Relaxed crystal structures

K2W3P3 (P-6m2), relaxed in PBE:
{"group": "P-6m2", "cell": {"a": 10.024, "c": 4.408}, "sites": [["K", "3k", 0.5358, 0.4642, 0.5], ["K", "1c", "1/3", "2/3", 0], ["W", "3k", 0.9079, 0.0921, 0.5], ["W", "3j", 0.0957, 0.9043, 0], ["P", "3j", 0.831, 0.169, 0], ["P", "3k", 0.1699, 0.8301, 0.5]]}

Cs2W3P3 (P-6m2), relaxed in PBE:
{"group": "P-6m2", "cell": {"a": 10.658, "c": 4.424}, "sites": [["Cs", "3k", 0.5354, 0.4646, 0.5], ["Cs", "1c", "1/3", "2/3", 0], ["W", "3k", 0.9135, 0.0865, 0.5], ["W", "3j", 0.0906, 0.9094, 0], ["P", "3j", 0.8418, 0.1582, 0], ["P", "3k", 0.1598, 0.8402, 0.5]]}

NaW2P3 (P63/mmc), relaxed in PBE:
{"group": "P6_3/mmc", "cell": {"a": 3.281, "c": 21.595}, "sites": [["Na", "2a", 0, 0, 0], ["W", "4f", "1/3", "2/3", 0.6763], ["P", "2c", "1/3", "2/3", 0.25], ["P", "4f", "1/3", "2/3", 0.1033]]}

LiW2P3 (P63/mmc), no spin, relaxed in PBE:
{"group": "P6_3/mmc", "cell": {"a": 3.255, "c": 20.269}, "sites": [["Li", "2a", 0, 0, 0], ["W", "4f", "1/3", "2/3", 0.6711], ["P", "2c", "1/3", "2/3", 0.25], ["P", "4f", "1/3", "2/3", 0.0926]]}

KW2P3 (P63/mmc), relaxed in PBE:
{"group": "P6_3/mmc", "cell": {"a": 3.326, "c": 22.644}, "sites": [["K", "2a", 0, 0, 0], ["W", "4f", "1/3", "2/3", 0.6802], ["P", "2c", "1/3", "2/3", 0.25], ["P", "4f", "1/3", "2/3", 0.1118]]}

KW4P5 (P63/mmc), no spin, relaxed in PBE:
{"group": "P6_3/mmc", "cell": {"a": 3.279, "c": 35.688}, "sites": [["K", "2a", 0, 0, 0], ["W", "4f", "1/3", "2/3", 0.6163], ["W", "4f", "1/3", "2/3", 0.7055], ["P", "2c", "1/3", "2/3", 0.25], ["P", "4f", "1/3", "2/3", 0.1609], ["P", "4f", "1/3", "2/3", 0.0718]]}

KW4P5 (P63/mmc), relaxed in PBE:
{"group": "P6_3/mmc", "cell": {"a": 3.276, "c": 35.734}, "sites": [["K", "2a", 0, 0, 0], ["W", "4e", 0, 0, 0.1164], ["W", "4e", 0, 0, 0.2055], ["P", "2c", "1/3", "2/3", 0.25], ["P", "4f", "1/3", "2/3", 0.1609], ["P", "4f", "1/3", "2/3", 0.0719]]}

CsW2P2 (I4/mmm), relaxed in PBE:
{"group": "I4/mmm", "cell": {"a": 3.805, "c": 16.22}, "sites": [["Cs", "2a", 0, 0, 0], ["W", "4d", 0, 0.5, 0.25], ["P", "4e", 0, 0, 0.3529]]}

BaW2P2 (I4/mmm), no spin, relaxed in PBE:
{"group": "I4/mmm", "cell": {"a": 3.874, "c": 14.02}, "sites": [["Ba", "2a", 0, 0, 0], ["W", "4d", 0, 0.5, 0.25], ["P", "4e", 0, 0, 0.364]]}

Sr2W6P9 (P-62m), no spin, relaxed in PBE:
{"group": "P-62m", "cell": {"a": 5.744, "c": 10.83}, "sites": [["Sr", "2c", "1/3", "2/3", 0], ["W", "2e", 0, 0, 0.3556], ["W", "4h", "1/3", "2/3", 0.3533], ["P", "3g", 0.3354, 0, 0.5], ["P", "6i", 0.3267, 0, 0.211]]}

NaW4P5 (P63/mmc), no spin, relaxed in PBE:
{"group": "P6_3/mmc", "cell": {"a": 3.257, "c": 34.563}, "sites": [["Na", "2a", 0, 0, 0], ["W", "4e", 0, 0, 0.1113], ["W", "4e", 0, 0, 0.2038], ["P", "2c", "1/3", "2/3", 0.25], ["P", "4f", "1/3", "2/3", 0.1576], ["P", "4f", "1/3", "2/3", 0.0651]]}

NaW2P3 (P63/mmc), no spin, relaxed in PBE:
{"group": "P6_3/mmc", "cell": {"a": 3.282, "c": 21.549}, "sites": [["Na", "2a", 0, 0, 0], ["W", "4e", 0, 0, 0.1761], ["P", "2c", "1/3", "2/3", 0.25], ["P", "4f", "1/3", "2/3", 0.1031]]}

NaW4P5 (P63/mmc), relaxed in PBE:
{"group": "P6_3/mmc", "cell": {"a": 3.257, "c": 34.563}, "sites": [["Na", "2a", 0, 0, 0], ["W", "4e", 0, 0, 0.1113], ["W", "4e", 0, 0, 0.2038], ["P", "2c", "1/3", "2/3", 0.25], ["P", "4f", "1/3", "2/3", 0.1576], ["P", "4f", "1/3", "2/3", 0.0651]]}
